Relaxed surfaces of CoMn5Al2Ta4 (C2/m)

Miller indices refer to the conventional cell with roughly a = 8.4 Å, b = 5.0 Å, c = 8.6 Å, beta = 109.1°. A slab's termination, or an adsorbate's site, needn't be the most stable one. Unless it was free, the lattice is the bulk crystal's, which may come from another functional.

A (001) slab (4 Al, 2 Co, 10 Mn and 8 Ta atoms, net moment 9.1 μB), relaxed in r2SCAN with the first 8 atoms held:
24
Lattice="5.0043 0 0 -2.5022 4.1753 0 0 0 29.6673" pbc="T T F"
Ta 0 1.388 13.022
Al 0 4.158 13.58
Ta 2.502 2.793 14.086
Mn 1.251 0.729 15.581
Mn 3.753 0.729 15.581
Co 0 2.817 15.581
Ta 2.502 2.84 17.076
Al 0 1.475 17.582
Mn -1.243 2.129 7.398
Mn 1.243 2.129 7.398
Co 0 0.125 7.67
Ta 2.502 0.029 8.93
Al 2.502 2.815 9.476
Ta 0 1.422 10.008
Mn 2.502 1.396 11.51
Mn -1.25 3.489 11.514
Mn 1.25 3.489 11.514
Ta 2.502 0.08 18.104
Mn 0 0.008 19.638
Mn -1.261 2.142 19.652
Mn 1.261 2.142 19.652
Ta 2.502 0.045 21.055
Ta 0 1.474 21.904
Al 2.502 2.835 21.931

A (11-1) slab (6 Al, 3 Co, 15 Mn and 12 Ta atoms, net moment 10.9 μB), relaxed in r2SCAN with the first 12 atoms held:
36
Lattice="4.8676 0 0 0.1208 8.6144 0 0 0 25.5441" pbc="T T F"
Ta 3.879 3.533 11.502
Ta 1.468 7.859 11.519
Mn 1.425 2.126 12.007
Mn 3.919 6.433 12.007
Ta 3.839 0.719 12.512
Ta 1.503 5.008 12.495
Al 1.428 0.718 14.042
Co 0.277 2.835 14.033
Mn 2.711 2.835 14.033
Al 3.994 4.952 14.023
Mn 0.338 7.142 14.033
Mn 2.772 7.142 14.033
Ta 1.335 2.07 7.747
Mn 1.389 4.962 7.729
Ta 3.781 6.383 7.72
Mn 3.725 0.687 7.756
Ta 3.817 3.559 8.536
Ta 1.391 7.864 8.548
Mn 0.128 1.432 9.968
Co 2.565 1.43 9.968
Al 1.428 3.579 10.007
Mn 0.215 5.738 9.982
Mn 2.628 5.741 9.971
Al 3.84 7.946 9.998
Ta 3.909 0.673 15.547
Ta 1.581 4.968 15.523
Mn 4.015 3.521 16.046
Mn 1.595 7.856 16.085
Ta 1.55 2.145 16.547
Ta 4.071 6.396 16.54
Co 2.87 4.318 17.898
Mn 0.394 0.029 18.097
Mn 0.476 4.247 18.057
Al 1.705 6.377 18.133
Mn 2.99 8.567 18.057
Al 3.921 2.166 18.154

A (010) slab (10 Al, 5 Co, 25 Mn and 20 Ta atoms, net moment 16.4 μB), relaxed in r2SCAN:
60
Lattice="8.3505 0 0 2.8166 8.1312 0 0 0 27.4109" pbc="T T F"
Mn 7.375 3.89 7.323
Mn 4.804 7.917 7.383
Al 8.294 6.204 8.543
Al 2.82 2.015 8.628
Mn 9.746 4.105 8.663
Co 4.161 0.039 8.87
Ta 8.394 1.475 8.866
Ta 5.611 2.499 8.894
Ta 5.562 5.613 8.888
Ta 2.845 6.681 8.903
Mn 6.335 0.006 9.86
Mn 3.492 4.095 9.858
Mn 7.707 4.085 9.919
Mn 2.088 0.015 9.964
Ta 4.218 1.525 11.218
Al 7.03 2.007 11.239
Ta 1.45 2.567 11.226
Mn 5.594 4.066 11.236
Ta 9.76 5.598 11.222
Ta 6.992 6.642 11.223
Co 0.014 0.001 11.252
Al 4.188 6.131 11.258
Mn 3.516 4.058 12.438
Mn 9.083 8.13 12.442
Mn 2.112 0.016 12.463
Mn 7.683 4.087 12.455
Co 4.195 0.014 13.705
Ta 8.393 1.518 13.705
Al 2.844 2.013 13.705
Ta 5.619 2.566 13.705
Mn 1.434 4.083 13.705
Ta 5.586 5.589 13.705
Al 8.359 6.139 13.705
Ta 2.813 6.644 13.705
Mn 2.112 0.016 14.948
Mn 3.516 4.058 14.973
Mn 7.683 4.087 14.956
Mn 9.083 8.13 14.969
Co 0.014 0.001 16.159
Ta 4.218 1.525 16.193
Al 7.03 2.007 16.172
Ta 1.45 2.567 16.185
Mn 5.594 4.066 16.175
Ta 9.76 5.598 16.189
Al 4.188 6.131 16.153
Ta 6.992 6.642 16.187
Mn 2.088 0.015 17.447
Mn 7.707 4.085 17.492
Mn 6.335 0.006 17.551
Mn 3.492 4.095 17.553
Co 4.161 0.039 18.541
Ta 8.394 1.475 18.545
Ta 5.611 2.499 18.517
Ta 5.562 5.613 18.523
Ta 2.845 6.681 18.508
Mn 9.746 4.105 18.748
Al 2.82 2.015 18.783
Al 8.294 6.204 18.867
Mn 4.804 7.917 20.027
Mn 7.375 3.89 20.088

A (31-1) slab (10 Al, 5 Co, 25 Mn and 20 Ta atoms, net moment 19.6 μB), relaxed in r2SCAN with the first 16 atoms held:
60
Lattice="8.5896 0 0 -2.8471 8.1312 0 0 0 27.0626" pbc="T T F"
Mn -1.188 4.04 12.315
Mn 3.107 4.04 12.315
Mn -2.611 8.105 12.315
Co 1.683 8.105 12.315
Ta 6.728 1.465 13.516
Al 3.878 1.971 13.495
Ta 1.009 2.529 13.508
Mn 5.294 4.035 13.531
Ta 3.859 6.606 13.546
Mn -0.425 8.101 13.531
Ta 0.989 5.542 13.554
Al -1.881 6.1 13.568
Mn -1.109 4.031 14.748
Mn 3.186 4.031 14.748
Co -2.533 8.097 14.748
Mn 1.762 8.097 14.748
Mn 8.428 0.169 7.396
Co 1.898 7.904 7.639
Al 3.708 2.001 8.453
Al -1.988 6.082 8.589
Mn -0.572 8.118 8.636
Mn 5.14 4.042 8.657
Ta 6.53 1.555 8.82
Ta 0.845 2.484 8.827
Ta 0.854 5.599 8.85
Ta 3.689 6.706 8.882
Mn -1.183 3.994 9.732
Mn 3.004 4.056 9.768
Mn 4.446 0.005 9.911
Co -2.686 8.123 9.87
Ta 2.352 1.485 11.091
Al -0.513 1.981 11.115
Ta 5.217 2.539 11.093
Mn 0.916 4.034 11.102
Ta 5.216 5.566 11.129
Ta -0.512 6.598 11.111
Mn 3.791 8.105 11.134
Al 2.331 6.097 11.179
Al -0.316 1.97 15.889
Ta 5.374 2.518 15.941
Mn 1.085 4.04 15.946
Al 2.493 6.098 15.943
Mn 3.955 8.105 15.949
Ta 2.535 1.451 15.959
Ta 5.344 5.536 15.986
Ta -0.365 6.579 15.975
Mn -1.044 4.031 17.2
Mn 3.238 4.045 17.221
Mn -2.483 8.1 17.233
Co 1.922 8.069 17.277
Ta 6.878 1.463 18.177
Ta 1.175 2.536 18.198
Ta 1.183 5.516 18.246
Ta 3.977 6.581 18.226
Mn 5.413 4.022 18.443
Mn -0.211 8.038 18.399
Al 4.043 1.95 18.467
Al -1.789 6.09 18.573
Mn -0.69 3.846 19.702
Mn 3.071 4.187 19.733

A (100) slab (6 Al, 3 Co, 15 Mn and 12 Ta atoms, net moment 10 μB), relaxed in r2SCAN with the first 12 atoms held:
36
Lattice="5.0043 0 0 0 8.6052 0 0 0 25.3252" pbc="T T F"
Al 2.502 0.085 11.395
Mn 1.251 2.253 11.445
Mn 3.753 2.253 11.445
Mn 1.251 6.555 11.445
Mn 3.753 6.555 11.445
Al 0 4.42 11.495
Ta 0 0.152 12.906
Ta 2.502 4.452 12.95
Mn 2.502 1.569 13.418
Co 0 5.872 13.418
Ta 0 2.987 13.93
Ta 2.502 7.292 13.885
Al 0 1.477 7.305
Al 2.502 5.792 7.466
Mn 1.264 3.654 7.603
Mn 3.74 3.654 7.603
Mn 1.229 7.939 7.606
Mn 3.775 7.939 7.606
Ta 2.502 1.478 8.961
Ta 0 5.846 9.014
Mn 0 2.884 9.48
Co 2.502 7.223 9.497
Ta 0 0.083 9.982
Ta 2.502 4.369 10.018
Al 0 7.367 15.336
Mn 1.25 0.899 15.433
Mn 3.755 0.899 15.433
Al 2.502 3.075 15.408
Mn 1.243 5.201 15.413
Mn 3.762 5.201 15.413
Ta 0 3.05 16.816
Ta 2.502 7.306 16.804
Co 2.502 4.548 17.388
Mn 0 0.116 17.615
Ta 2.502 1.557 17.629
Ta 0 5.855 17.619

A (110) slab (6 Al, 3 Co, 15 Mn and 12 Ta atoms, net moment 10.8 μB), relaxed in r2SCAN with the first 12 atoms held:
36
Lattice="4.8676 0 0 -2.4516 8.2591 0 0 0 26.7453" pbc="T T F"
Al -1.023 4.905 11.676
Ta 1.503 1.143 12.432
Mn 3.919 2.625 12.706
Mn 0.259 6.754 12.706
Co 2.693 6.754 12.706
Ta 1.468 4.106 12.98
Al 3.994 0.344 13.736
Ta -0.908 4.904 14.569
Mn 0.338 2.248 14.819
Mn 2.772 2.248 14.819
Mn 1.546 6.378 14.819
Ta -0.868 7.852 15.069
Al 1.207 5.633 7.431
Ta 3.739 1.935 8.439
Mn 1.316 3.376 8.385
Mn 2.625 7.451 8.371
Co 0.27 7.525 8.609
Ta -1.14 4.847 8.817
Al 1.396 1.093 9.531
Ta 1.406 5.641 10.367
Mn 0.24 3.025 10.611
Mn 2.648 2.99 10.569
Mn -1.012 7.11 10.577
Ta 3.89 0.37 10.856
Al 1.55 4.159 15.855
Ta 4.062 0.381 16.662
Co 0.362 5.986 16.901
Mn 2.82 5.999 16.94
Mn 1.596 1.888 16.972
Ta -0.828 3.404 17.145
Al -0.763 7.837 18
Ta 1.678 4.2 18.61
Ta 1.688 6.984 19.026
Mn 0.458 1.631 19.131
Mn 2.985 1.581 19.121
Mn -0.739 5.423 19.156

A (20-1) slab (6 Al, 3 Co, 15 Mn and 12 Ta atoms, net moment 11.6 μB), relaxed in r2SCAN with the first 12 atoms held:
36
Lattice="5.0043 0 0 2.5022 8.2439 0 0 0 26.4176" pbc="T T F"
Al 2.502 7.425 11.568
Ta 2.502 2.847 12.292
Co 5.004 1.376 12.562
Mn 3.753 5.498 12.562
Mn 6.255 5.498 12.562
Ta 5.004 8.149 12.831
Al 5.004 3.571 13.555
Ta 2.502 7.332 14.392
Mn 1.251 1.72 14.621
Mn 3.753 1.72 14.621
Mn 5.004 5.842 14.621
Ta 2.502 4.353 14.849
Al 5.004 6.886 7.384
Mn 3.78 4.93 8.428
Mn 6.228 4.93 8.428
Co 2.502 0.663 8.507
Ta 5.004 1.992 8.477
Ta 2.502 7.447 8.783
Al 2.502 2.901 9.401
Ta 5.004 6.691 10.292
Mn 1.256 1.034 10.516
Mn 3.748 1.034 10.516
Mn 2.502 5.161 10.505
Ta 5.004 3.639 10.719
Al 5.004 8.091 15.62
Ta 5.004 3.57 16.429
Co 2.502 2.063 16.659
Mn 3.736 6.211 16.719
Mn 6.273 6.211 16.719
Ta 5.004 0.579 16.871
Al 2.502 4.274 17.77
Ta 5.004 8.073 18.298
Ta 5.004 5.231 18.658
Mn 1.231 2.21 18.75
Mn 3.774 2.21 18.75
Mn 2.502 6.881 18.922

A (10-1) slab (6 Al, 3 Co, 15 Mn and 12 Ta atoms, net moment 11.8 μB), relaxed in r2SCAN with the first 12 atoms held:
36
Lattice="5.0043 0 0 0 9.8356 0 0 0 24.3896" pbc="T T F"
Ta 2.502 1.038 10.931
Ta 2.502 5.921 10.902
Al 0 7.107 11.745
Al 0 2.289 11.779
Co 0 4.698 11.762
Mn 0 9.616 11.762
Ta 2.502 3.475 12.622
Ta 2.502 8.359 12.593
Mn 1.251 0.955 13.488
Mn 3.753 0.955 13.488
Mn 1.251 5.873 13.488
Mn 3.753 5.873 13.488
Ta 0 3.434 7.875
Ta 0 8.443 7.887
Al 2.502 0.014 8.205
Al 2.502 4.774 8.151
Mn 2.502 7.251 8.237
Co 2.502 2.35 8.419
Ta 0 5.945 9.176
Ta 0 1.045 9.271
Mn 1.263 3.531 10.047
Mn 3.742 3.531 10.047
Mn 1.276 8.428 10.032
Mn 3.728 8.428 10.032
Ta 0 8.295 14.346
Ta 0 3.398 14.368
Co 2.502 7.065 15.198
Al 2.502 9.466 15.205
Mn 2.502 2.139 15.253
Al 2.502 4.685 15.283
Ta 0 0.822 15.995
Ta 0 5.808 15.968
Mn 1.193 3.265 16.981
Mn 3.811 3.265 16.981
Mn 1.198 8.149 16.958
Mn 3.806 8.149 16.958

A (20-3) slab (8 Al, 4 Co, 20 Mn and 16 Ta atoms, net moment 12.1 μB), relaxed in r2SCAN with the first 17 atoms held:
48
Lattice="5.0043 0 0 2.5022 12.6643 0 0 0 25.623" pbc="T T F"
Ta 2.502 10.151 11.273
Mn 1.251 0.07 11.471
Mn 3.753 0.07 11.471
Co 5.004 6.402 11.471
Ta 2.502 2.653 11.669
Al 5.004 4.089 12.144
Ta 2.502 5.46 12.632
Mn 5.004 1.67 12.811
Mn 3.753 8.003 12.811
Mn 6.255 8.003 12.811
Ta 5.004 10.545 12.991
Al 2.502 11.916 13.479
Ta 2.502 0.687 13.954
Mn 1.251 3.271 14.152
Mn 3.753 3.271 14.152
Co 2.502 9.603 14.152
Ta 5.004 5.854 14.35
Mn 1.204 1.615 7.382
Mn 3.8 1.615 7.382
Ta 5.004 4.076 7.928
Al 2.502 5.664 7.998
Co 2.502 3.236 8.742
Mn 3.73 9.365 8.673
Mn 6.279 9.365 8.673
Ta 5.004 6.816 8.829
Ta 2.502 12.155 9.034
Al 2.502 0.908 9.463
Ta 5.004 2.184 10.006
Mn 5.004 11.11 9.98
Mn 1.269 4.807 10.122
Mn 3.735 4.807 10.122
Ta 2.502 7.327 10.368
Al 5.004 8.735 10.814
Al 2.502 7.288 14.813
Ta 5.004 8.695 15.299
Mn 3.766 11.2 15.48
Mn 6.242 11.2 15.48
Ta 5.004 1.155 15.578
Mn 2.502 4.862 15.584
Al 2.502 2.436 16.308
Ta 5.004 3.965 16.403
Co 2.502 0.111 16.714
Mn 3.768 6.551 16.872
Mn 6.241 6.551 16.872
Ta 2.502 9.123 16.963
Ta 2.502 11.854 17.544
Al 5.004 10.502 17.646
Mn 5.004 8.084 18.375

A (111) slab (6 Al, 3 Co, 15 Mn and 12 Ta atoms, net moment 13 μB), relaxed in r2SCAN with the first 12 atoms held:
36
Lattice="4.8676 0 0 -0.1565 9.9533 0 0 0 24.5443" pbc="T T F"
Mn 0.06 2.501 10.957
Mn 2.494 2.501 10.957
Mn -0.018 7.478 10.957
Co 2.416 7.478 10.957
Ta 3.798 0.038 11.833
Ta 3.682 5.012 11.858
Mn 1.347 1.263 12.71
Al 1.272 3.765 12.746
Mn 1.268 6.24 12.71
Al 1.265 8.715 12.674
Ta 3.763 2.488 13.588
Ta 3.722 7.468 13.563
Mn 2.617 9.815 6.977
Mn 4.671 4.989 7.252
Mn 2.144 4.993 7.458
Co 0.274 9.874 7.79
Ta 1.22 2.52 8.463
Ta 1.049 7.559 8.47
Al 3.697 1.238 9.113
Mn 3.681 3.723 9.111
Al 3.558 6.216 9.243
Mn 3.553 8.706 9.18
Ta 1.314 0.024 10.112
Ta 1.171 4.967 10.094
Mn 0.109 0.021 14.422
Co 0.083 5.012 14.437
Mn 2.56 5.031 14.447
Mn 2.608 0.04 14.483
Ta 1.397 2.489 15.302
Ta 1.35 7.506 15.265
Mn 3.823 3.794 16.262
Al 3.802 6.308 16.287
Mn 3.756 8.763 16.298
Al 3.886 1.34 16.379
Ta 1.38 4.969 16.621
Ta 1.346 9.935 16.701

A (112) slab (8 Al, 4 Co, 20 Mn and 16 Ta atoms, net moment 14.3 μB), relaxed in r2SCAN with the first 19 atoms held:
48
Lattice="4.8676 0 0 -2.7289 12.9142 0 0 0 25.1944" pbc="T T F"
Ta 3.682 3.626 10.548
Al 1.272 2.186 11.064
Ta 3.763 0.728 11.527
Mn 1.268 4.577 11.701
Mn -0.096 11.034 11.701
Mn 2.338 11.034 11.701
Ta -1.226 8.426 11.876
Al 1.265 6.969 12.339
Ta -1.145 5.528 12.855
Co 0.121 2.91 13.053
Mn 2.555 2.91 13.053
Mn 1.19 9.367 13.053
Ta 1.387 0.292 13.25
Al 1.115 11.765 13.767
Ta -1.261 10.307 14.23
Mn 3.841 1.242 14.404
Mn 0.043 7.699 14.404
Mn 2.476 7.699 14.404
Ta 1.346 5.091 14.578
Mn 3.605 3.138 7.53
Mn 2.207 9.739 7.559
Co -0.177 9.644 7.736
Ta -1.207 12.128 7.774
Ta 1.09 7.091 8.098
Al 3.57 5.537 8.206
Mn 0.073 1.397 8.933
Mn 2.554 1.454 8.942
Ta 1.181 4.143 8.957
Mn -1.344 7.903 8.966
Ta 1.128 11.756 9.249
Al -1.299 10.256 9.697
Ta 1.142 8.873 10.22
Mn -0.031 6.243 10.323
Co 2.427 6.231 10.343
Mn -1.354 12.685 10.343
Al 3.819 3.668 15.03
Ta 1.394 2.214 15.48
Mn -2.454 12.456 15.798
Co -0.046 12.507 15.782
Mn -1.151 6.026 15.861
Ta 1.244 9.853 15.869
Al -1.164 8.439 16.593
Ta 1.284 6.935 16.692
Ta 3.895 1.623 16.96
Mn 0.263 4.261 17.132
Mn 2.612 4.227 17.225
Mn -1.058 10.866 17.231
Al 1.492 0.619 17.774

A (11-3) slab (10 Al, 5 Co, 25 Mn and 20 Ta atoms, net moment 17.6 μB), relaxed in r2SCAN with the first 24 atoms held:
60
Lattice="4.8676 0 0 0.3981 14.0269 0 0 0 26.1332" pbc="T T F"
Co 0 0 11.196
Mn 2.434 0 11.196
Ta 1.306 2.606 11.215
Ta 3.798 4.383 11.174
Mn 0.199 7.013 11.196
Mn 2.633 7.013 11.196
Ta 1.468 9.644 11.218
Ta 3.96 11.421 11.177
Mn 3.72 1.749 12.44
Mn 3.919 8.762 12.44
Al 1.549 12.305 12.427
Al 1.422 5.22 12.454
Ta 1.266 0.892 13.665
Mn 0.139 3.498 13.684
Co 2.572 3.498 13.684
Ta 3.879 6.104 13.703
Ta 1.503 7.88 13.662
Mn 0.338 10.511 13.684
Mn 2.772 10.511 13.684
Ta 4.04 13.142 13.707
Al 3.723 1.776 14.915
Mn 1.425 5.247 14.928
Al 3.994 8.717 14.942
Mn 1.624 12.26 14.928
Mn 3.71 1.345 7.325
Mn 3.742 8.541 7.325
Al 1.357 5.668 7.419
Al 1.608 12.491 7.439
Mn 2.524 3.522 8.543
Mn 0.105 3.499 8.563
Mn 5.129 10.546 8.589
Co 2.681 10.561 8.656
Ta 1.4 7.962 8.832
Ta 4.007 13.088 8.85
Ta 1.222 0.805 8.855
Ta 3.794 6.165 8.854
Al 3.707 1.743 9.937
Mn 1.372 5.234 9.916
Al 3.847 8.838 9.907
Mn 1.553 12.246 9.935
Co 0.32 6.997 16.108
Mn 2.733 6.972 16.138
Ta 1.561 9.62 16.15
Mn 0.462 13.996 16.115
Mn 2.9 13.994 16.138
Ta 1.331 2.608 16.164
Ta 3.843 4.387 16.156
Ta 4.027 11.398 16.16
Al 1.429 5.273 17.44
Mn 3.746 1.692 17.515
Mn 4.034 8.696 17.49
Al 1.582 12.244 17.478
Ta 1.283 0.841 18.412
Ta 3.898 6.245 18.396
Ta 1.554 7.912 18.376
Co 2.879 10.455 18.432
Ta 3.989 13.096 18.43
Mn 0.235 3.466 18.718
Mn 2.678 3.45 18.74
Mn 0.401 10.467 18.837

A (11-2) slab (8 Al, 4 Co, 20 Mn and 16 Ta atoms, net moment 16 μB), relaxed in r2SCAN with the first 18 atoms held:
48
Lattice="4.8676 0 0 -2.1743 10.8192 0 0 0 27.9888" pbc="T T F"
Ta 1.468 9.381 12.114
Al 1.422 4.791 12.299
Ta 1.266 0.3 12.483
Mn 0.139 2.832 13.1
Co 2.572 2.832 13.1
Mn -0.949 8.241 13.1
Ta -0.989 5.363 13.718
Al 3.723 0.873 13.902
Ta 1.503 7.102 14.087
Mn 1.425 4.248 14.713
Mn 0.338 9.657 14.713
Mn 2.772 9.657 14.713
Ta 1.347 1.393 15.34
Al -0.874 7.622 15.525
Ta 3.839 3.132 15.709
Mn 3.798 0.254 16.326
Co 0.277 5.663 16.326
Mn 2.711 5.663 16.326
Al 1.35 6.407 7.511
Mn -1.142 9.228 8.096
Mn 0.017 4.121 8.176
Mn 2.476 4.057 8.246
Al 3.812 1.94 8.963
Ta -1.082 6.558 9.029
Ta 1.397 8.307 9.427
Mn 2.335 0.04 9.844
Mn 1.377 5.428 9.86
Co 2.6 10.732 9.893
Ta 1.3 2.546 10.461
Al -1.02 8.86 10.683
Ta 3.823 4.25 10.897
Mn 3.721 1.415 11.443
Mn 0.212 6.83 11.509
Mn 2.649 6.815 11.511
Ta 1.56 8.203 16.933
Al 1.42 3.693 17.127
Ta -0.829 9.945 17.327
Mn 0.219 1.673 17.913
Mn 2.626 1.679 17.908
Mn -0.859 7.013 18.02
Ta 3.907 4.239 18.458
Ta 1.559 5.963 18.773
Al 1.632 10.467 18.797
Co 2.871 8.496 19.338
Mn 1.44 3.247 19.709
Mn 0.407 8.448 19.688
Ta 1.369 0.33 19.926
Ta 3.923 1.983 20.215
